Relaxed surfaces of Hg3V2O6 (P-1)

Miller indices refer to the conventional cell with roughly a = 3.6 Å, b = 4.9 Å, c = 10.4 Å, alpha = 102.6°, beta = 94.7°, gamma = 88.5°. A slab's termination, or an adsorbate's site, needn't be the most stable one. Unless it was free, the lattice is the bulk crystal's, which may come from another functional.

A (110) slab (15 Hg, 30 O and 10 V atoms), relaxed in r2SCAN:
55
Lattice="6.0366 0 0 -1.5423 10.0501 0 0 0 27.7124" pbc="T T F"
O 2.577 1.701 6.527
O 1.442 8.841 6.797
Hg 0.828 2.865 6.94
O -1.235 8.167 7.075
V 3.201 0.41 7.45
Hg 4.908 4.567 7.364
Hg 2.73 5.969 7.758
V 0.104 8.16 7.924
O 4.69 0.781 8.036
O 0.606 6.505 7.974
O 2.024 0.046 8.711
O 2.71 7.728 9.707
O -0.584 8.244 9.723
Hg 4.714 2.265 10.098
Hg 2.58 3.761 10.327
O 0.728 1.589 10.423
V -0.23 10.038 10.48
Hg 0.452 5.258 10.56
O 4.416 5.951 10.661
V 3.963 7.598 10.713
O 2.622 0.014 11.419
O 4.419 9.378 11.521
O 3.216 7.604 12.442
O 0.495 7.014 12.5
O 4.735 0.946 13.332
Hg 2.682 1.692 13.346
V 3.699 9.372 13.267
Hg 0.494 3.127 13.364
Hg 4.344 4.565 13.383
O 2.29 5.311 13.401
V 1.783 6.934 13.467
O -1.051 9.292 14.236
O 2.265 8.704 14.29
O 1.067 6.928 15.214
O 4.405 6.239 15.312
V 1.519 8.709 16.021
O 2.611 0.306 16.073
Hg 0.539 0.999 16.175
O 0.264 4.668 16.311
V -0.323 6.268 16.254
Hg 4.448 2.496 16.402
Hg 2.313 3.991 16.631
O 0.028 8.066 17.008
O 2.774 8.579 17.026
O 5.003 6.211 18.022
O 2.335 5.481 18.696
V -0.658 8.153 18.806
O -1.16 9.809 18.756
Hg 4.295 0.297 18.971
V 3.825 5.851 19.282
Hg 2.119 1.701 19.368
O 0.682 8.147 19.653
Hg 0.161 3.4 19.793
O 4.041 7.472 19.932
O 4.447 4.563 20.207

A (10-2) slab (15 Hg, 30 O and 10 V atoms), relaxed in r2SCAN:
55
Lattice="4.8741 0 0 -2.1855 11.9988 0 0 0 28.7307" pbc="T T F"
O -0.133 1.035 7.383
O -0.115 3.768 7.795
Hg 2.978 4.893 8.184
O 2.84 10.192 8.205
O 2.052 2.47 8.449
Hg 1.262 6.844 8.4
Hg -0.252 8.992 8.363
V 0.449 2.36 8.532
V 2.13 11.706 8.456
O 0.525 11.431 8.615
O 0.06 0.638 9.853
O 0.035 2.995 10.314
O -0.106 5.731 10.602
Hg 3.072 6.972 11.16
O 2.102 4.52 11.375
Hg 1.286 8.883 11.38
V 4.428 1.488 11.493
V 0.503 4.386 11.476
Hg -0.301 10.977 11.536
O 2.823 1.322 11.586
O 0.222 0.205 12.404
O -0.011 2.857 12.674
O 0.06 5.128 13.184
O -0.085 7.813 13.467
Hg 3.116 9.083 14.151
O 2.138 6.618 14.256
V -0.47 3.591 14.366
V 0.537 6.487 14.364
Hg 1.377 11.038 14.365
O 2.803 3.459 14.475
Hg 1.824 0.995 14.58
O 0.151 2.265 15.264
O 0.006 4.949 15.546
O 0.078 7.221 16.057
O -0.156 9.873 16.326
O 2.118 8.756 17.145
V 0.512 8.589 17.237
Hg -1.818 11.099 17.195
V -0.436 5.691 17.254
Hg 3.654 1.194 17.351
O 2.838 5.557 17.356
Hg 1.868 3.106 17.571
O 0.173 4.346 18.128
O 0.031 7.082 18.416
O 0.006 9.44 18.878
O 2.229 10.645 20.116
V -0.383 7.718 20.198
Hg 3.679 3.233 20.331
O 2.888 7.607 20.282
V 0.625 10.37 20.275
Hg 0.319 1.085 20.367
Hg 1.963 5.184 20.546
O -0.085 11.884 20.525
O 0.182 6.309 20.936
O 0.2 9.043 21.348

A (10-1) slab (12 Hg, 24 O and 8 V atoms), relaxed in r2SCAN:
44
Lattice="4.8741 0 0 2.6753 10.4124 0 0 0 28.1103" pbc="T T F"
O 4.536 2.821 6.273
O 2.024 1.619 6.761
Hg 2.918 3.96 7.082
V 0.456 1.604 7.16
O 7.399 10.374 7.489
Hg 6.213 5.816 8.048
O 5.108 1.964 8.881
Hg 4.67 7.814 8.862
V 4.493 0 9.325
O 5.576 10.234 9.519
O 2.962 8.9 9.754
O 5.059 4.341 10.064
V 0.741 2.781 10.515
O 2.345 2.894 10.462
Hg 3.308 5.304 10.915
O 5.004 0.916 10.96
Hg 6.405 7.095 11.596
Hg 4.637 8.912 12.249
O 5.119 2.87 12.293
O 2.92 0.839 12.804
V 4.524 0.996 12.765
O 2.934 9.876 13.222
O 4.933 5.295 13.459
V 5.542 3.763 13.917
O 2.272 3.919 13.878
O 4.947 1.888 14.388
Hg 3.23 6.259 14.432
Hg 6.336 8.076 15.085
O 5.062 3.842 15.721
Hg 4.559 9.866 15.766
O 2.847 1.865 16.219
V 4.451 1.977 16.166
O 0.133 0.417 16.617
O 4.905 6.271 16.928
O 2.291 4.937 17.162
V 5.573 4.759 17.356
O 4.958 2.794 17.8
Hg 3.197 7.357 17.819
Hg 6.528 9.355 18.634
O 5.342 4.797 19.193
V 4.736 3.155 19.521
Hg 2.274 0.798 19.599
O 3.168 3.139 19.921
O 0.656 1.937 20.409
